Relaxed point defects in N7Ti6In2 (P-3m1)

Each is one defect in a periodic cell, named by the atoms that it adds and removes. Nearby atoms may have rearranged, and its site needn't be the most stable one. Unless it was free, the lattice is the bulk crystal's, which may come from another functional.

One In vacancy (In17N63Ti54), relaxed in r2SCAN:
134
Lattice="-9.0682 0 0 4.5341 -7.8533 0 -13.6023 7.8533 21.7593" pbc="T T T"
N -3.023 -5.236 0
N 0 -5.236 -0.001
N 3.023 -5.236 0
N -4.534 -2.618 0.001
N -1.512 -2.617 0
N 1.512 -2.617 0
N -6.046 0 0
N -3.023 0 0
N 0 0 0.002
Ti -4.534 -6.108 1.228
Ti -1.511 -6.108 1.228
Ti 1.511 -6.108 1.228
Ti -6.047 -3.491 1.225
Ti -3.021 -3.491 1.225
Ti 0 -3.491 1.228
Ti -7.557 -0.873 1.228
Ti -4.534 -0.871 1.225
Ti -1.511 -0.873 1.228
N -7.556 -4.362 2.422
N -4.534 -4.364 2.422
N -1.512 -4.362 2.422
N -9.068 -1.745 2.423
N -6.046 -1.745 2.422
N -3.022 -1.745 2.422
N -10.58 0.873 2.423
N -7.557 0.873 2.423
N -4.534 0.872 2.422
Ti -6.05 -5.237 3.611
Ti -3.018 -5.237 3.611
Ti 0 -5.236 3.603
Ti -7.56 -2.621 3.611
Ti -4.534 -2.618 3.609
Ti -1.508 -2.621 3.611
Ti -9.068 0 3.61
Ti -6.045 0.004 3.611
Ti -3.024 0.004 3.611
N -4.534 -6.105 4.828
N -1.509 -6.107 4.828
N 1.509 -6.107 4.828
N -6.047 -3.491 4.831
N -3.021 -3.491 4.831
N 0 -3.493 4.828
N -7.554 -0.874 4.828
N -4.534 -0.871 4.831
N -1.514 -0.874 4.828
Ti -7.554 -4.361 6.165
Ti -4.534 -4.361 6.157
Ti -1.515 -4.361 6.165
Ti -9.068 -1.716 6.194
Ti -6.044 -1.746 6.157
Ti -3.025 -1.746 6.157
Ti -10.555 0.858 6.194
Ti -7.582 0.858 6.194
Ti -4.534 0.869 6.165
N -9.068 0 7.048
N -6.042 -5.23 7.087
N -3.026 -5.23 7.087
N 0 -5.236 7.097
N -7.55 -2.618 7.087
N -4.534 -2.618 7.096
N -1.518 -2.618 7.087
N -6.042 -0.006 7.087
N -3.026 -0.006 7.087
In -10.545 -2.552 9.324
In -7.592 -2.552 9.324
In -4.534 -2.618 9.331
In -12.017 -0.003 9.324
In -6.119 -0.003 9.324
In -13.602 2.618 9.338
In -10.54 2.555 9.324
In -7.596 2.555 9.324
In -10.58 -2.615 12.433
In -7.556 -2.615 12.433
In -4.534 -2.618 12.41
In -12.089 -0.002 12.433
In -9.068 0 12.425
In -6.048 -0.002 12.433
In -13.602 2.618 12.409
In -10.577 2.617 12.433
In -7.56 2.617 12.433
N -15.114 -0.002 14.673
N -12.09 -0.002 14.673
N -9.068 0 14.681
N -16.627 2.618 14.673
N -13.602 2.618 14.664
N -10.577 2.618 14.673
N -18.136 5.236 14.662
N -15.115 5.237 14.673
N -12.089 5.237 14.673
Ti -13.602 -0.875 15.607
Ti -10.578 -0.872 15.611
Ti -7.558 -0.872 15.611
Ti -15.114 1.745 15.601
Ti -12.091 1.745 15.601
Ti -9.068 1.743 15.611
Ti -16.627 4.364 15.607
Ti -13.602 4.363 15.601
Ti -10.577 4.364 15.607
N -16.623 0.874 16.93
N -13.602 0.873 16.927
N -10.581 0.874 16.93
N -18.136 3.491 16.929
N -15.113 3.49 16.927
N -12.092 3.49 16.927
N -19.647 6.108 16.929
N -16.626 6.108 16.929
N -13.602 6.106 16.93
Ti -13.602 2.618 18.15
Ti -15.114 -0.001 18.152
Ti -12.091 -0.001 18.152
Ti -9.068 0 18.155
Ti -16.626 2.618 18.152
Ti -10.579 2.618 18.152
Ti -18.136 5.236 18.152
Ti -15.114 5.236 18.152
Ti -12.091 5.236 18.152
N -15.113 1.746 19.341
N -12.092 1.746 19.341
N -9.068 1.746 19.343
N -16.625 4.363 19.343
N -13.602 4.362 19.341
N -10.58 4.363 19.343
N -18.136 6.981 19.343
N -15.114 6.98 19.343
N -12.09 6.98 19.343
Ti -16.625 0.873 20.536
Ti -13.602 0.873 20.535
Ti -10.58 0.873 20.536
Ti -18.136 3.49 20.535
Ti -15.114 3.49 20.535
Ti -12.091 3.49 20.535
Ti -19.648 6.108 20.535
Ti -16.625 6.108 20.535
Ti -13.602 6.108 20.536
